Relaxed crystal structures

Mn2AlGe2 (P63/mmc), relaxed in r2SCAN:
{"group": "P6_3/mmc", "cell": {"a": 2.895, "c": 21.273}, "sites": [["Mn", "4f", "-1/3", "1/3", 0.152], ["Al", "2b", 0, 1, 0.25], ["Ge", "4e", 0, 1, 0.0591]]}

Mn2AlGe2 (C2/m), relaxed in r2SCAN:
{"group": "C2/m", "cell": {"a": 8.366, "b": 3.808, "c": 5.067, "beta": 91.22}, "sites": [["Mn", "4i", 0.2962, 0, 0.212], ["Al", "2a", 0, 0, 0], ["Ge", "4i", 0.3952, 0, 0.6897]]}

Mn2AlGe2 (C2/m), no spin, relaxed in r2SCAN:
{"group": "C2/m", "cell": {"a": 7.507, "b": 4, "c": 4.661, "beta": 83.58}, "sites": [["Mn", "4i", 0.3083, 0, 0.1935], ["Al", "2a", 0, 0, 0], ["Ge", "4i", 0.3679, 0, 0.6868]]}

Mn2AlGe2 (P4/nmm), relaxed in r2SCAN:
{"group": "P4/nmm", "origin": 1, "cell": {"a": 4.014, "c": 9.672}, "sites": [["Mn", "4f", 0, 0, 0.1874], ["Ge", "2c", 0, 0.5, 0.0046], ["Al", "2c", 0, 0.5, 0.3761], ["Ge", "2c", 0, 0.5, 0.6358]]}

Mn2AlGe2 (P4/mmm), relaxed in r2SCAN:
{"group": "P4/mmm", "cell": {"a": 2.86, "c": 9.429}, "sites": [["Mn", "2g", 0, 0, 0.1934], ["Al", "1c", 0.5, 0.5, 0], ["Ge", "2h", 0.5, 0.5, 0.3671]]}

Mn2AlGe2 (Cm), relaxed in r2SCAN:
{"group": "Cm", "cell": {"a": 19.718, "b": 3.862, "c": 5.986, "beta": 88.57}, "sites": [["Mn", "2a", 0.1, 0, 0], ["Mn", "2a", 0.3081, 0, -0.0146], ["Mn", "2a", 0.5029, 0, 0.0109], ["Mn", "2a", 0.6964, 0, -0.0049], ["Mn", "2a", 0.9059, 0, 0.0058], ["Ge", "2a", 0.0037, 0, 0.2913], ["Al", "2a", 0.6024, 0, 0.3006], ["Ge", "2a", 0.2062, 0, 0.2648], ["Mn", "2a", 0.7982, 0, 0.3053], ["Ge", "2a", 0.3945, 0, 0.2955], ["Al", "2a", 0.0053, 0, 0.7059], ["Ge", "2a", 0.6028, 0, 0.718], ["Al", "2a", 0.2046, 0, 0.6912], ["Ge", "2a", 0.7984, 0, 0.7253], ["Ge", "2a", 0.4095, 0, 0.7174]]}

Mn2AlGe2 (Cmmm), relaxed in r2SCAN:
{"group": "Cmmm", "cell": {"a": 3.943, "b": 108.393, "c": 3.948}, "sites": [["Al", "2a", 0, 0, 0], ["Al", "2c", 0.5, 0, 0.5], ["Mn", "4i", 0.5, 0.0165, 0], ["Mn", "4j", 0, 0.0165, 0.5], ["Al", "4i", 0, 0.0329, 0], ["Al", "4j", 0.5, 0.0329, 0.5], ["Mn", "4i", 0.5, 0.0495, 0], ["Mn", "4j", 0, 0.0495, 0.5], ["Al", "4i", 0, 0.0662, 0], ["Al", "4j", 0.5, 0.0661, 0.5], ["Mn", "4i", 0.5, 0.0825, 0], ["Mn", "4j", 0, 0.0825, 0.5], ["Mn", "4i", 0, 0.0983, 0], ["Ge", "4j", 0.5, 0.0997, 0.5], ["Mn", "4i", 0.5, 0.1156, 0], ["Mn", "4j", 0, 0.116, 0.5], ["Ge", "4i", 0, 0.1327, 0], ["Mn", "4j", 0.5, 0.1331, 0.5], ["Ge", "4i", 0.5, 0.1497, 0], ["Ge", "4j", 0.5, 0.1637, 0.5], ["Ge", "4j", 0, 0.177, 0.5], ["Ge", "4i", 0, 0.1903, 0], ["Ge", "4i", 0.5, 0.2036, 0], ["Ge", "4j", 0.5, 0.2169, 0.5], ["Ge", "4j", 0, 0.2301, 0.5], ["Ge", "4i", 0, 0.2434, 0]]}

Mn2AlGe2 (Cmmm), relaxed in r2SCAN:
{"group": "Cmmm", "cell": {"a": 3.953, "b": 151.692, "c": 3.953}, "sites": [["Al", "2a", 0, 0, 0], ["Al", "2c", 0.5, 0, 0.5], ["Mn", "4i", 0.5, 0.0118, 0], ["Mn", "4j", 0, 0.0118, 0.5], ["Ge", "4i", 0, 0.0239, 0], ["Mn", "4j", 0.5, 0.0234, 0.5], ["Mn", "4i", 0.5, 0.0356, 0], ["Mn", "4j", 0, 0.0356, 0.5], ["Mn", "4i", 0, 0.0476, 0], ["Ge", "4j", 0.5, 0.0475, 0.5], ["Mn", "4i", 0.5, 0.0595, 0], ["Mn", "4j", 0, 0.0595, 0.5], ["Al", "4i", 0, 0.0711, 0], ["Al", "4j", 0.5, 0.0713, 0.5], ["Mn", "4i", 0.5, 0.083, 0], ["Mn", "4j", 0, 0.083, 0.5], ["Al", "4i", 0, 0.0948, 0], ["Al", "4j", 0.5, 0.0948, 0.5], ["Mn", "4i", 0.5, 0.1066, 0], ["Mn", "4j", 0, 0.1064, 0.5], ["Al", "4i", 0, 0.118, 0], ["Al", "4j", 0.5, 0.1182, 0.5], ["Mn", "4i", 0.5, 0.13, 0], ["Mn", "4j", 0, 0.1299, 0.5], ["Ge", "4i", 0, 0.1409, 0], ["Ge", "4j", 0, 0.1507, 0.5], ["Ge", "4j", 0.5, 0.1602, 0.5], ["Ge", "4i", 0.5, 0.1696, 0], ["Ge", "4i", 0, 0.1791, 0], ["Ge", "4j", 0, 0.1886, 0.5], ["Ge", "4j", 0.5, 0.198, 0.5], ["Ge", "4i", 0.5, 0.2075, 0], ["Ge", "4i", 0, 0.2169, 0], ["Ge", "4j", 0, 0.2264, 0.5], ["Ge", "4j", 0.5, 0.2358, 0.5], ["Ge", "4i", 0.5, 0.2453, 0]]}

Mn2AlGe2 (P4/nmm), relaxed in r2SCAN:
{"group": "P4/nmm", "origin": 1, "cell": {"a": 3.951, "c": 49.072}, "sites": [["Mn", "2a", 0, 0, 0], ["Mn", "4f", 0, 0, 0.1212], ["Mn", "4f", 0, 0, 0.2431], ["Mn", "4f", 0, 0, 0.3649], ["Mn", "4f", 0, 0, 0.439], ["Mn", "2c", 0, 0.5, 0.4019], ["Ge", "2c", 0, 0.5, 0.0357], ["Ge", "2c", 0, 0.5, 0.0871], ["Al", "2c", 0, 0.5, 0.1578], ["Ge", "2c", 0, 0.5, 0.209], ["Al", "2c", 0, 0.5, 0.2793], ["Ge", "2c", 0, 0.5, 0.3309], ["Ge", "2c", 0, 0.5, 0.4729], ["Ge", "2c", 0, 0.5, 0.9644], ["Ge", "2c", 0, 0.5, 0.9131], ["Ge", "2c", 0, 0.5, 0.8441], ["Al", "2c", 0, 0.5, 0.7929], ["Ge", "2c", 0, 0.5, 0.7229], ["Al", "2c", 0, 0.5, 0.672], ["Ge", "2c", 0, 0.5, 0.598], ["Al", "2c", 0, 0.5, 0.5242]]}

Mn2AlGe2 (P21/m), relaxed in r2SCAN:
{"group": "P2_1/m", "cell": {"a": 5.839, "b": 3.688, "c": 7.346, "beta": 101.02}, "sites": [["Mn", "2e", 0.046, 0.25, 0.7099], ["Mn", "2e", 0.5541, 0.25, 0.7266], ["Al", "2e", 0.1559, 0.25, 0.0827], ["Ge", "2e", 0.6707, 0.25, 0.1219], ["Ge", "2e", 0.2438, 0.25, 0.4376]]}

Mn2AlGe2 (Cmce), relaxed in r2SCAN:
{"group": "Cmce", "cell": {"a": 5.332, "b": 17.589, "c": 6.178}, "sites": [["Mn", "8e", 0.25, 0.1695, 0.25], ["Mn", "8f", 0, 0.0825, 0.5521], ["Al", "8e", 0.25, 0.0201, 0.25], ["Ge", "8f", 0, 0.1103, 0.9421], ["Ge", "8f", 0, 0.2226, 0.5746]]}
